Relaxed structures from a DFT study of the 180° domain wall on (10-10) in wurtzite Al0.917Ga0.083N

They can include metastable forms and reference structures, such as a clean host or a free molecule. Learned potentials proposed many of the starting structures, and made any amorphous part.

The alloy with the wall at one place (Al99Ga9N108), relaxed in r2SCAN+rVV10:
216
Lattice="9.9861 0 0 0 9.3273 0 0.0115 1.5547 24.296" pbc="T T T"
N 2.741 2.249 0.946
N 7.734 2.245 0.946
Al 9.653 2.253 0.948
Al 9.653 5.348 0.944
N 7.734 5.355 0.944
N 2.741 8.462 0.944
N 7.674 8.464 0.931
Al 4.662 2.25 0.951
N 2.761 5.353 0.985
Al 4.673 5.351 0.954
Al 4.668 8.463 0.951
Ga 9.666 8.464 0.955
N 0.279 0.731 1.843
Al 2.165 0.692 1.806
N 5.247 0.697 1.815
Al 7.134 0.696 1.806
N 0.26 3.801 1.819
Al 2.151 3.798 1.81
N 5.261 3.797 1.82
Al 7.147 3.8 1.807
N 0.28 6.87 1.839
Al 2.167 6.911 1.82
N 5.25 6.906 1.821
Al 7.138 6.905 1.809
N 2.77 0.654 3.595
Al 4.66 0.693 3.611
N 7.736 0.691 3.603
Al 9.629 0.692 3.619
N 2.768 3.834 3.594
Al 4.661 3.803 3.616
N 7.737 3.803 3.606
Al 9.632 3.807 3.613
N 2.753 6.912 3.621
Al 4.65 6.905 3.614
N 7.748 6.907 3.605
Al 9.643 6.902 3.622
N 0.198 2.249 4.513
Ga 2.151 2.244 4.511
N 5.247 2.246 4.511
Al 7.152 2.247 4.503
N 0.256 5.351 4.511
Al 2.159 5.361 4.509
N 5.251 5.357 4.511
Al 7.152 5.356 4.503
N 0.244 8.465 4.503
Al 2.145 8.459 4.503
N 5.269 8.461 4.468
Al 7.162 8.461 4.501
Al 9.634 2.25 6.313
Al 4.664 2.253 6.31
N 7.739 2.251 6.299
Al 4.654 5.348 6.303
N 2.752 5.354 6.303
N 7.749 5.35 6.294
Al 9.647 5.35 6.303
N 2.693 8.465 6.306
Ga 4.646 8.464 6.306
N 7.744 8.464 6.302
Al 9.647 8.464 6.305
N 2.769 2.245 6.351
N 0.248 0.695 7.2
Al 2.144 0.694 7.211
N 5.267 0.725 7.228
Al 7.16 0.696 7.195
N 0.257 3.8 7.203
Al 2.159 3.806 7.207
N 5.253 3.804 7.204
Al 7.152 3.803 7.198
N 0.25 6.905 7.198
Al 2.146 6.901 7.199
N 5.265 6.872 7.224
Al 7.161 6.902 7.192
N 2.742 0.692 9.001
Al 4.642 0.701 9.002
N 7.767 0.728 8.977
Al 9.658 0.695 8.999
N 2.756 3.806 8.996
Al 4.657 3.802 8.996
N 7.748 3.801 8.99
Al 9.649 3.802 8.997
N 2.743 6.903 8.989
Al 4.642 6.898 9
N 7.766 6.871 8.974
Al 9.658 6.904 8.995
N 5.251 2.248 9.893
N 0.26 2.25 9.896
Al 2.158 2.254 9.887
Al 7.15 2.254 9.886
Al 7.151 5.347 9.889
N 0.261 5.351 9.895
Al 2.16 5.353 9.895
N 5.249 5.354 9.899
N 0.254 8.463 9.894
Al 2.158 8.458 9.887
N 5.193 8.463 9.891
Ga 7.143 8.463 9.887
N 2.772 2.285 11.666
Al 4.668 2.251 11.689
N 7.737 2.252 11.68
Al 9.638 2.253 11.684
N 2.756 5.354 11.688
Al 4.657 5.354 11.692
N 7.748 5.352 11.679
Al 9.651 5.354 11.687
N 2.763 8.426 11.671
Al 4.655 8.46 11.698
N 7.753 8.46 11.731
Al 9.647 8.457 11.69
N 0.255 3.8 12.585
Al 2.155 3.808 12.58
N 5.254 3.803 12.588
Al 7.151 3.804 12.578
N 0.261 6.906 12.582
Al 2.155 6.899 12.58
N 5.251 6.906 12.59
Al 7.147 6.896 12.577
N 0.202 10.022 12.584
Ga 2.146 10.022 12.576
N 5.248 10.019 12.586
Al 7.149 10.028 12.578
N 2.761 3.802 14.374
Al 4.652 3.801 14.384
N 7.755 3.801 14.372
Al 9.647 3.799 14.386
N 2.753 6.903 14.376
Al 4.643 6.902 14.388
N 7.775 6.864 14.355
Al 9.66 6.904 14.383
N 2.769 10.023 14.418
Al 4.65 10.024 14.388
Al 9.649 10.024 14.396
N 7.764 10.061 14.365
Al 7.153 2.261 15.244
Al 7.163 5.344 15.25
Al 2.17 5.351 15.248
N 0.252 8.463 15.248
Ga 7.171 8.457 15.232
N 5.235 2.249 15.251
N 0.255 2.25 15.253
Al 2.175 2.255 15.252
N 0.251 5.35 15.251
N 5.242 5.352 15.25
Al 2.179 8.459 15.251
N 5.182 8.463 15.259
Al 5.326 2.25 17.135
Al 0.359 2.254 17.133
N 2.278 2.253 17.13
N 7.242 2.284 17.116
Al 0.346 5.351 17.131
N 2.263 5.35 17.129
Al 5.337 5.352 17.132
N 7.26 5.355 17.131
Al 0.357 8.46 17.13
N 2.272 8.462 17.132
Al 5.315 8.464 17.135
N 7.226 8.427 17.162
Al 2.857 3.803 17.996
N 4.747 3.804 18.009
Al 7.849 3.808 17.998
N 9.74 3.8 18.003
Al 2.844 6.904 17.994
N 4.723 6.902 17.968
Al 7.862 6.895 17.997
N 9.75 6.908 17.997
Al 2.853 10.022 17.993
N 4.746 10.022 18.011
Ga 7.853 10.025 18.006
N 9.795 10.021 18.002
Al 0.358 3.799 19.799
N 2.255 3.796 19.791
Al 5.351 3.794 19.806
N 7.252 3.801 19.799
Al 0.356 6.908 19.801
N 2.258 6.908 19.8
Ga 5.358 6.908 19.809
N 7.309 6.905 19.803
Al 0.368 10.022 19.808
N 2.262 10.025 19.795
Al 5.34 10.027 19.812
N 7.233 10.022 19.851
Al 2.853 2.249 20.689
N 9.748 2.249 20.69
N 4.75 2.251 20.701
Al 7.847 2.253 20.699
Al 2.846 5.346 20.683
N 4.739 5.317 20.723
Al 7.859 5.346 20.694
N 9.754 5.35 20.692
Al 2.845 8.47 20.682
N 4.735 8.497 20.723
Al 7.859 8.466 20.697
N 9.754 8.466 20.685
N 2.252 2.247 22.489
Al 5.35 2.249 22.5
Al 0.361 2.253 22.49
N 7.239 2.253 22.491
Al 0.348 5.349 22.496
N 2.231 5.314 22.468
Al 5.366 5.346 22.507
N 7.255 5.349 22.488
Al 0.348 8.463 22.488
N 2.23 8.504 22.468
Al 5.363 8.47 22.506
N 7.25 8.462 22.486
Ga 2.834 6.91 23.347
N 9.736 10.023 23.315
Al 2.847 3.793 23.361
N 4.767 3.8 23.369
Al 7.836 3.797 23.362
N 9.756 3.797 23.364
N 4.827 6.908 23.375
Al 7.83 6.909 23.358
N 9.756 6.909 23.357
Al 2.847 10.026 23.359
N 4.768 10.021 23.366
Al 7.823 10.022 23.351
